Relaxed structures: Pbca HfO2(011) on C2/c Nb2O5(100)

1 cell of HfO2(011) on 2 of Nb2O5(100), with [100] along [010]; the film is strained by −1.4% and −3.4% in the plane and +1.8% along its normal. The learned potential PET-MAD placed the film on the substrate, for up to three pairs of terminations. DFT then relaxed up to 6 Å on each side of the interface, with the rest of the substrate held and the rest of the film rigid, and the same atoms of each slab alone.

The interface (32 Hf, 24 Nb and 124 O atoms), relaxed in r2SCAN+rVV10:
180
Lattice="4.868 0 0 0 11.0894 0 0 0 50.4" pbc="T T F"
O 4.728 2.349 6.695
O 0.142 5.122 6.698
O 4.728 7.894 6.695
O 0.142 10.666 6.698
Nb 3.782 0.767 7.496
O 2.331 2.125 7.48
Nb 1.077 3.539 7.495
O 2.537 4.896 7.478
Nb 3.782 6.312 7.496
O 2.331 7.67 7.48
Nb 1.077 9.084 7.495
O 2.537 10.441 7.478
O 4.353 0.87 9.287
O 0.513 3.641 9.288
O 4.353 6.415 9.287
O 0.513 9.186 9.288
O 2.152 0.005 10.624
O 2.714 2.777 10.623
O 2.152 5.55 10.624
O 2.714 8.322 10.623
Nb 3.685 1.32 11.025
Nb 1.184 4.093 11.025
Nb 3.685 6.865 11.025
Nb 1.184 9.637 11.025
O 0.352 2.2 11.831
O 4.516 4.972 11.831
O 0.352 7.744 11.831
O 4.516 10.517 11.831
O 2.786 1.142 12.922
O 2.082 3.915 12.922
O 2.786 6.687 12.922
O 2.082 9.459 12.922
Nb 1.259 2.033 13.738
Nb 3.609 4.805 13.738
Nb 1.259 7.578 13.738
Nb 3.609 10.35 13.738
O 0.276 0.571 14.12
O 4.592 3.344 14.12
O 0.276 6.116 14.12
O 4.592 8.888 14.12
O 1.948 2.5 15.459
O 2.92 5.272 15.459
O 1.948 8.045 15.459
O 2.92 10.817 15.459
O 4.592 1.657 16.799
O 0.276 4.429 16.799
O 4.592 7.201 16.799
O 0.276 9.974 16.799
Nb 3.609 0.195 17.181
Nb 1.259 2.967 17.181
Nb 3.609 5.739 17.181
Nb 1.259 8.512 17.181
O 2.082 1.086 17.996
O 2.786 3.858 17.996
O 2.082 6.63 17.996
O 2.786 9.403 17.996
O 4.524 0.028 19.079
O 0.355 2.806 19.106
O 4.519 5.583 19.108
O 0.356 8.326 19.084
Nb 3.655 9.231 19.805
Nb 3.684 3.704 19.898
Nb 1.157 0.93 19.961
Nb 1.153 6.471 19.984
O 2.731 2.237 20.289
O 2.155 5.004 20.305
O 2.713 7.773 20.301
O 2.19 10.547 20.288
O 4.527 9.676 21.495
O 0.576 1.378 21.661
O 4.345 4.207 21.662
O 0.545 6.835 21.74
O 2.444 0.108 22.953
O 2.188 8.575 23.061
Nb 3.67 9.846 23.105
O 2.257 3.159 23.156
Nb 1.33 1.636 23.532
Nb 3.915 4.271 23.471
Nb 1.04 7.247 23.609
O 2.772 5.789 23.848
O 4.65 2.586 24.122
O 4.803 11.027 24.124
O 0.448 5.356 24.165
O 4.424 8.286 24.187
O 2.254 1.354 25.288
O 1.357 7.41 25.593
Hf 1.968 5.467 25.852
Hf 4.019 0.261 25.968
O 3.212 3.866 26.141
O 3.021 9.621 26.184
O 0.758 3.929 26.273
O 3.81 6.265 26.603
Hf 4.446 8.187 26.607
O 0.566 9.996 26.552
Hf 1.94 2.525 27.049
O 0.129 1.519 27.11
Hf 4.413 4.639 27.774
O 2.761 0.696 27.88
O 1.439 5.675 27.861
Hf 1.916 9.921 28.057
O 3.219 8.334 28.399
O 0.731 8.203 28.488
O 3.175 3.159 28.67
O 0.771 3.14 28.833
Hf 4.415 1.469 29.141
O 0.191 10.661 29.069
O 3.898 5.809 29.39
Hf 2.031 6.821 29.405
Hf 4.399 9.018 30.144
O 2.532 10.024 30.155
Hf 2.023 3.308 30.507
O 1.47 5.222 30.625
O 0.797 1.602 30.822
O 3.23 1.526 30.903
O 0.793 7.564 31.022
O 3.215 7.496 31.129
O 3.899 3.884 31.316
Hf 4.457 5.814 31.44
O 0.07 10.179 31.734
Hf 1.964 0.081 31.757
Hf 4.459 2.276 32.518
O 1.483 3.264 32.54
Hf 1.96 7.63 32.837
O 2.521 9.56 32.958
O 3.201 5.947 33.148
O 0.755 5.878 33.254
O 3.192 0.83 33.373
O 0.77 0.76 33.479
O 0.087 8.238 33.668
Hf 4.396 10.169 33.791
O 3.915 3.445 34.085
Hf 2.021 4.432 34.109
Hf 4.396 6.627 34.869
O 2.504 7.617 34.892
Hf 2.026 0.895 35.186
O 1.463 2.822 35.308
O 0.783 10.301 35.499
O 3.23 10.233 35.605
O 0.793 5.182 35.725
O 3.215 5.114 35.832
O 3.899 1.502 36.019
Hf 4.457 3.432 36.142
O 0.07 7.797 36.436
Hf 1.964 8.788 36.46
O 1.483 0.882 37.243
Hf 4.459 10.983 37.22
Hf 1.96 5.248 37.539
O 2.521 7.178 37.66
O 3.201 3.564 37.851
O 0.755 3.496 37.957
O 3.192 9.537 38.076
O 0.77 9.467 38.182
O 0.104 5.855 38.352
Hf 4.396 7.773 38.505
O 3.886 1.002 38.825
Hf 2.03 2.026 38.821
Hf 4.374 4.252 39.531
O 2.59 5.335 39.588
Hf 1.987 9.576 39.873
O 1.365 0.414 39.956
O 0.808 7.892 40.183
O 3.29 8.002 40.361
O 0.808 2.849 40.452
O 3.207 2.752 40.467
Hf 4.497 1.176 40.915
O 0.257 5.32 41.116
Hf 2.051 6.499 41.235
O 3.612 10.431 41.172
O 1.383 9.567 41.924
Hf 4.465 8.56 42.164
Hf 1.859 2.931 42.261
O 2.765 4.738 42.294
O 0.895 1.093 42.548
O 3.336 1.608 42.71
O 3.265 7.078 42.764
O 0.828 7.051 42.881
Hf 2.491 10.88 42.896
Hf 4.519 5.419 42.99
O 0.597 3.792 43.567
O 3.806 9.671 43.7

The strained slab of Pbca HfO2(011) alone (32 Hf and 64 O atoms), relaxed in r2SCAN+rVV10:
96
Lattice="4.868 0 0 0 11.0894 0 0 0 32" pbc="T T F"
O 2.611 1.387 6.796
O 0.943 7.27 6.931
Hf 1.898 5.643 7.49
Hf 3.929 0.18 7.589
O 0.725 4.014 7.611
O 3.157 3.98 7.729
O 3.078 9.457 7.777
O 0.649 9.964 7.967
O 3.642 6.326 8.209
Hf 4.552 8.129 8.239
Hf 1.96 2.503 8.329
O 0.169 1.499 8.567
O 2.816 0.629 9.323
Hf 4.37 4.564 9.255
O 1.295 5.74 9.372
Hf 1.925 9.886 9.576
O 0.745 8.208 10.043
O 3.215 8.31 10.023
O 3.131 3.062 10.132
O 0.744 3.174 10.309
O 0.182 10.649 10.539
Hf 4.438 1.487 10.618
O 3.833 5.73 10.902
Hf 2.043 6.803 10.953
Hf 4.393 9.03 11.672
O 2.527 10.048 11.67
Hf 2.025 3.293 11.984
O 1.45 5.207 12.14
O 0.799 1.6 12.307
O 3.231 1.521 12.414
O 0.793 7.559 12.534
O 3.215 7.492 12.64
O 3.9 3.88 12.828
Hf 4.457 5.81 12.951
O 0.071 10.175 13.245
Hf 1.964 0.076 13.268
Hf 4.459 2.271 14.029
O 1.483 3.259 14.052
Hf 1.96 7.626 14.348
O 2.521 9.555 14.469
O 3.201 5.942 14.66
O 0.755 5.873 14.765
O 3.192 0.825 14.885
O 0.77 0.755 14.991
O 0.087 8.234 15.18
Hf 4.396 10.164 15.302
O 3.916 3.441 15.597
Hf 2.021 4.427 15.621
Hf 4.397 6.623 16.381
O 2.504 7.612 16.404
Hf 2.026 0.89 16.698
O 1.463 2.817 16.82
O 0.783 10.296 17.011
O 3.231 10.228 17.117
O 0.793 5.177 17.236
O 3.215 5.109 17.343
O 3.9 1.497 17.531
Hf 4.457 3.428 17.654
O 0.071 7.792 17.948
Hf 1.964 8.783 17.971
Hf 4.459 10.978 18.732
O 1.483 0.877 18.754
Hf 1.96 5.243 19.051
O 2.521 7.173 19.172
O 3.201 3.56 19.363
O 0.755 3.491 19.468
O 3.192 9.532 19.587
O 0.77 9.463 19.694
O 0.104 5.85 19.864
Hf 4.396 7.768 20.016
O 3.886 0.997 20.336
Hf 2.03 2.022 20.332
Hf 4.374 4.247 21.043
O 2.591 5.33 21.1
Hf 1.987 9.572 21.384
O 1.366 0.41 21.467
O 0.808 7.887 21.695
O 3.29 7.997 21.873
O 3.207 2.747 21.979
O 0.808 2.844 21.963
Hf 4.497 1.171 22.427
O 0.257 5.315 22.627
Hf 2.051 6.494 22.746
O 3.613 10.427 22.684
O 1.383 9.562 23.436
Hf 4.466 8.555 23.675
Hf 1.859 2.926 23.773
O 2.765 4.733 23.805
O 0.895 1.088 24.06
O 3.336 1.603 24.222
O 3.265 7.073 24.275
O 0.828 7.046 24.393
Hf 2.491 10.875 24.407
Hf 4.519 5.414 24.502
O 0.597 3.787 25.079
O 3.806 9.666 25.212
